Relaxed surfaces of ZrTaC (C2/m)

Miller indices refer to the conventional cell with roughly a = 11.4 Å, b = 3.3 Å, c = 5.5 Å, beta = 114.6°. A slab's termination, or an adsorbate's site, needn't be the most stable one. Unless it was free, the lattice is the bulk crystal's, which may come from another functional.

A (100) slab (4 C, 4 Ta and 4 Zr atoms), relaxed in r2SCAN:
12
Lattice="3.2016 0 0 0 5.6021 0 0 0 22.7947" pbc="T T F"
Zr 0 0.823 7.504
Ta 1.601 3.617 7.672
C 0 2.76 8.801
C 1.601 5.422 8.827
Ta 0 4.58 10.02
Zr 1.601 1.72 10.142
Zr 1.601 3.623 12.653
Ta 0 0.763 12.775
C 0 2.583 13.993
C 1.601 5.523 13.968
Ta 1.601 1.726 15.123
Zr 0 4.52 15.291

A (100) slab with F added as an adsorbate (8 C, 1 F, 8 Ta and 8 Zr atoms), relaxed in r2SCAN with the first 12 atoms held:
25
Lattice="-6.4031 0 0 -3.2016 -5.6021 0 0 0 22.7947" pbc="T T F"
Zr -6.403 -4.779 6.254
Zr -3.202 -4.779 6.254
Ta -4.802 -1.985 6.422
Ta -1.601 -1.985 6.422
C -6.403 -2.842 7.551
C -3.202 -2.842 7.551
C -4.802 -0.18 7.577
C -1.601 -0.18 7.577
Ta -6.403 -1.022 8.77
Ta -3.202 -1.022 8.77
Zr -8.004 -3.882 8.892
Zr -4.802 -3.882 8.892
Zr -4.802 -2.004 11.398
Zr -1.601 -2.015 11.396
Ta -6.408 -4.871 11.512
Ta -3.197 -4.871 11.512
C -4.802 -0.125 12.682
C -1.601 -0.123 12.707
C -6.41 -3.046 12.759
C -3.195 -3.046 12.759
Ta -8.004 -3.946 13.875
Ta -4.802 -3.922 13.85
Zr -6.393 -1.092 14.035
Zr -3.212 -1.092 14.035
F -1.601 -2.156 15.236

A (100) slab with F added as an adsorbate (8 C, 1 F, 8 Ta and 8 Zr atoms), relaxed in r2SCAN with the first 12 atoms held:
25
Lattice="-6.4031 0 0 -3.2016 -5.6021 0 0 0 22.7947" pbc="T T F"
Zr -6.403 -4.779 6.254
Zr -3.202 -4.779 6.254
Ta -4.802 -1.985 6.422
Ta -1.601 -1.985 6.422
C -6.403 -2.842 7.551
C -3.202 -2.842 7.551
C -4.802 -0.18 7.577
C -1.601 -0.18 7.577
Ta -6.403 -1.022 8.77
Ta -3.202 -1.022 8.77
Zr -8.004 -3.882 8.892
Zr -4.802 -3.882 8.892
Zr -4.806 -2.004 11.396
Zr -1.604 -1.996 11.424
Ta -6.402 -4.838 11.523
Ta -3.21 -4.838 11.523
C -4.806 -0.093 12.661
C -1.604 -0.092 12.72
C -6.411 -3.032 12.752
C -3.201 -3.032 12.751
Ta -8.008 -3.916 13.915
Ta -4.806 -3.883 13.868
Zr -6.389 -1.087 14.066
Zr -3.222 -1.087 14.066
F -4.806 -0.02 15.341

A (100) slab with H added as an adsorbate (8 C, 1 H, 8 Ta and 8 Zr atoms), relaxed in RPBE with the first 12 atoms held:
25
Lattice="-6.4444 0 0 -3.2222 -5.6384 0 0 0 22.8378" pbc="T T F"
Zr -6.444 -4.812 6.253
Zr -3.222 -4.812 6.253
Ta -4.833 -1.993 6.414
Ta -1.611 -1.993 6.414
C -6.444 -2.865 7.554
C -3.222 -2.865 7.554
C -4.833 -0.174 7.58
C -1.611 -0.174 7.58
Ta -6.444 -1.03 8.778
Ta -3.222 -1.03 8.778
Zr -8.055 -3.905 8.894
Zr -4.833 -3.905 8.894
Zr -4.836 -1.998 11.434
Zr -1.614 -1.997 11.446
Ta -6.436 -4.876 11.561
Ta -3.236 -4.875 11.561
C -1.614 -0.108 12.742
C -6.449 -3.036 12.79
C -3.224 -3.036 12.79
C -4.836 -0.093 12.751
Ta -8.058 -3.92 13.921
Ta -4.836 -3.913 13.925
Zr -6.451 -1.086 14.077
Zr -3.221 -1.086 14.077
H -4.837 -2.215 15.013

A (100) slab with H added as an adsorbate (8 C, 1 H, 8 Ta and 8 Zr atoms), relaxed in RPBE with the first 12 atoms held:
25
Lattice="-6.4444 0 0 -3.2222 -5.6384 0 0 0 22.8378" pbc="T T F"
Zr -6.444 -4.812 6.253
Zr -3.222 -4.812 6.253
Ta -4.833 -1.993 6.414
Ta -1.611 -1.993 6.414
C -6.444 -2.865 7.554
C -3.222 -2.865 7.554
C -4.833 -0.174 7.58
C -1.611 -0.174 7.58
Ta -6.444 -1.03 8.778
Ta -3.222 -1.03 8.778
Zr -8.055 -3.905 8.894
Zr -4.833 -3.905 8.894
Zr -4.828 -1.973 11.444
Zr -1.616 -1.973 11.444
Ta -6.444 -4.843 11.546
Ta -3.222 -4.826 11.568
C -6.444 -3.005 12.789
C -3.222 -2.994 12.762
C -4.83 -0.062 12.755
C -1.614 -0.062 12.755
Ta -8.058 -3.881 13.923
Ta -4.831 -3.881 13.923
Zr -6.444 -1.055 14.079
Zr -3.222 -1.072 14.075
H -6.444 -4.684 14.953

A (100) slab with S added as an adsorbate (8 C, 1 S, 8 Ta and 8 Zr atoms), relaxed in RPBE with the first 12 atoms held:
25
Lattice="-6.4444 0 0 -3.2222 -5.6384 0 0 0 22.8378" pbc="T T F"
Zr -6.444 -4.812 6.253
Zr -3.222 -4.812 6.253
Ta -4.833 -1.993 6.414
Ta -1.611 -1.993 6.414
C -6.444 -2.865 7.554
C -3.222 -2.865 7.554
C -4.833 -0.174 7.58
C -1.611 -0.174 7.58
Ta -6.444 -1.03 8.778
Ta -3.222 -1.03 8.778
Zr -8.055 -3.905 8.894
Zr -4.833 -3.905 8.894
Zr -4.828 -1.94 11.435
Zr -1.616 -1.94 11.435
Ta -6.444 -4.809 11.566
Ta -3.222 -4.8 11.554
C -3.222 -2.962 12.734
C -6.444 -2.975 12.797
C -4.832 -0.032 12.762
C -1.612 -0.032 12.762
Ta -8.072 -3.853 13.953
Ta -4.817 -3.853 13.953
Zr -6.444 -1.024 14.061
Zr -3.222 -1.05 14.097
S -6.444 -4.542 15.738

A (100) slab with S added as an adsorbate (8 C, 1 S, 8 Ta and 8 Zr atoms), relaxed in RPBE with the first 12 atoms held:
25
Lattice="-6.4444 0 0 -3.2222 -5.6384 0 0 0 22.8378" pbc="T T F"
Zr -6.444 -4.812 6.253
Zr -3.222 -4.812 6.253
Ta -4.833 -1.993 6.414
Ta -1.611 -1.993 6.414
C -6.444 -2.865 7.554
C -3.222 -2.865 7.554
C -4.833 -0.174 7.58
C -1.611 -0.174 7.58
Ta -6.444 -1.03 8.778
Ta -3.222 -1.03 8.778
Zr -8.055 -3.905 8.894
Zr -4.833 -3.905 8.894
Zr -4.833 -2.024 11.444
Zr -1.611 -2.017 11.426
Ta -6.44 -4.896 11.54
Ta -3.226 -4.896 11.54
C -4.833 -0.114 12.741
C -1.611 -0.124 12.722
C -6.441 -3.055 12.787
C -3.225 -3.055 12.787
Ta -8.055 -3.949 13.888
Ta -4.833 -3.927 13.958
Zr -6.446 -1.097 14.097
Zr -3.22 -1.097 14.097
S -4.833 -2.299 15.8

A (100) slab (6 C, 6 Ta and 6 Zr atoms), relaxed in r2SCAN:
18
Lattice="3.2016 0 0 0 5.6021 0 0 0 27.9364" pbc="T T F"
Zr 0 0.828 7.502
Ta 1.601 3.622 7.682
C 0 2.767 8.798
C 1.601 5.428 8.825
Ta 0 4.592 10.031
Zr 1.601 1.72 10.141
Zr 1.601 3.571 12.644
Ta 0 0.73 12.755
C 1.601 5.488 13.941
C 0 2.527 13.995
Ta 1.601 1.683 15.181
Zr 0 4.444 15.292
Zr 0 0.693 17.795
Ta 1.601 3.423 17.905
C 0 2.586 19.112
C 1.601 5.248 19.139
Ta 0 4.392 20.254
Zr 1.601 1.584 20.434

A (100) slab with Zr2 beyond the crystal's formula (8 C, 8 Ta and 10 Zr atoms), relaxed in r2SCAN:
26
Lattice="3.2016 0 0 0 11.2041 0 0 0 27.7721" pbc="T T F"
Zr 0 9.12 7.825
Zr 0 0.533 9.999
Zr 0 6.217 9.99
Ta 1.601 3.36 10.134
Ta 1.601 8.958 10.129
C 0 2.496 11.255
C 1.601 5.16 11.281
C 1.601 10.78 11.337
C 0 8.079 11.362
Ta 0 4.319 12.484
Ta 0 9.909 12.526
Zr 1.601 1.473 12.64
Zr 1.601 7.036 12.64
Zr 1.601 3.351 15.132
Zr 1.601 8.993 15.132
Ta 0 6.12 15.246
Ta 0 0.506 15.288
C 1.601 5.249 16.435
C 0 7.95 16.41
C 0 2.329 16.517
C 1.601 10.869 16.491
Ta 1.601 1.465 17.638
Ta 1.601 7.071 17.643
Zr 0 4.292 17.773
Zr 0 9.812 17.782
Zr 0 6.909 19.947

A (100) slab with Zr2 beyond the crystal's formula (10 C, 10 Ta and 12 Zr atoms), relaxed in r2SCAN:
32
Lattice="3.2016 0 0 0 11.2041 0 0 0 27.9364" pbc="T T F"
Zr 0 0.849 7.621
Zr 0 6.239 7.566
Ta 1.601 3.621 7.724
C 0 2.738 8.852
C 1.601 5.407 8.894
C 1.601 11.047 8.893
Ta 0 4.576 10.067
Ta 0 10.257 10.065
Zr 1.601 1.755 10.219
Zr 1.601 7.299 10.173
Zr 1.601 9.179 12.615
Zr 1.601 3.567 12.668
Ta 0 6.354 12.728
Ta 0 0.71 12.768
C 1.601 5.498 13.926
C 0 2.517 14.01
C 0 8.143 13.97
C 1.601 11.076 13.966
Ta 1.601 1.66 15.208
Ta 1.601 7.305 15.168
Zr 0 4.447 15.269
Zr 0 10.04 15.321
Zr 0 6.259 17.717
Zr 0 0.716 17.763
Ta 1.601 3.438 17.869
Ta 1.601 8.962 17.872
C 0 2.607 19.042
C 0 8.172 19.043
C 1.601 5.277 19.084
Ta 0 4.394 20.213
Zr 1.601 7.166 20.315
Zr 1.601 1.775 20.371

A (100) slab with Ta2Zr6 beyond the crystal's formula (8 C, 10 Ta and 14 Zr atoms), relaxed in r2SCAN:
32
Lattice="3.2016 0 0 0 11.2041 0 0 0 33.0781" pbc="T T F"
Zr 1.601 9.336 8.146
Zr 1.601 0.649 10.242
Zr 1.601 6.699 10.255
Ta 0 9.243 10.292
Zr 1.601 3.525 12.547
Ta 0 0.663 12.73
Zr 1.601 9.121 12.733
Ta 0 6.381 12.763
C 0 2.528 13.882
C 1.601 5.443 13.933
C 1.601 11.047 14.001
C 0 8.103 14.08
Ta 1.601 1.688 15.106
Zr 0 4.411 15.233
Ta 1.601 7.22 15.231
Zr 0 10.015 15.33
Zr 0 0.671 17.748
Ta 1.601 3.466 17.847
Zr 0 6.275 17.845
Ta 1.601 8.998 17.972
C 0 2.583 18.998
C 1.601 5.243 19.146
C 1.601 10.843 19.077
C 0 8.158 19.196
Zr 1.601 1.565 20.345
Ta 0 4.305 20.315
Ta 0 10.023 20.349
Zr 1.601 7.161 20.531
Ta 0 1.443 22.786
Zr 1.601 3.987 22.824
Zr 1.601 10.037 22.836
Zr 1.601 1.35 24.932

A (100) slab with Zr6 beyond the crystal's formula (6 C, 6 Ta and 12 Zr atoms), relaxed in r2SCAN:
24
Lattice="3.2016 0 0 0 11.2041 0 0 0 27.9364" pbc="T T F"
Zr 0 11.054 7.561
Zr 1.601 8.515 7.861
C 1.601 10.487 8.989
Zr 1.601 1.265 10.047
Ta 0 9.748 10.187
Zr 1.601 6.777 10.407
Ta 0 0.713 12.582
Zr 1.601 3.601 12.6
Zr 1.601 9.097 12.709
Ta 0 6.366 12.896
C 0 2.562 13.839
C 1.601 11.084 13.839
C 1.601 5.452 14.097
C 0 8.134 14.097
Ta 1.601 1.649 15.041
Zr 0 10.122 15.227
Zr 0 4.413 15.336
Ta 1.601 7.302 15.355
Zr 0 1.238 17.53
Ta 1.601 9.471 17.749
Zr 0 6.75 17.89
C 0 8.731 18.947
Zr 0 10.704 20.075
Zr 1.601 8.164 20.375
